Relaxed crystal structures

Ba2SiS3F2 (Pnma), relaxed in r2SCAN+rVV10:
{"group": "Pnma", "cell": {"a": 6.012, "b": 18.588, "c": 6.343}, "sites": [["Ba", "8d", 0.2472, 0.0799, 0.0037], ["Si", "4c", 0.3348, 0.25, 0.4013], ["S", "4c", 0.207, 0.25, 0.0787], ["S", "8d", 0.2462, 0.1499, 0.5232], ["F", "8d", 0.0009, 0.0013, 0.7477]]}

MgS (P63/mmc), relaxed in r2SCAN+rVV10:
{"group": "P6_3/mmc", "cell": {"a": 3.653, "c": 12.123}, "sites": [["Mg", "4f", "1/3", "2/3", 0.1233], ["S", "2a", 0, 0, 0], ["S", "2d", "1/3", "2/3", 0.75]]}

CsLaS2 (P63/mmc), relaxed in r2SCAN+rVV10:
{"group": "P6_3/mmc", "cell": {"a": 4.306, "c": 16.042}, "sites": [["S", "4f", "1/3", "2/3", 0.0949], ["La", "2a", 0, 0, 0], ["Cs", "2d", "1/3", "2/3", 0.75]]}

RbKLa2S4 (Pnma), relaxed in r2SCAN+rVV10:
{"group": "Pnma", "cell": {"a": 7.401, "b": 14.978, "c": 8.547}, "sites": [["S", "8d", 0.5812, 0.102, 0.1231], ["S", "8d", 0.5855, 0.1035, 0.6269], ["Rb", "4c", 0.9158, 0.25, 0.1249], ["K", "4c", 0.9172, 0.25, 0.6255], ["La", "8d", 0.2489, -0.0003, 0.125]]}
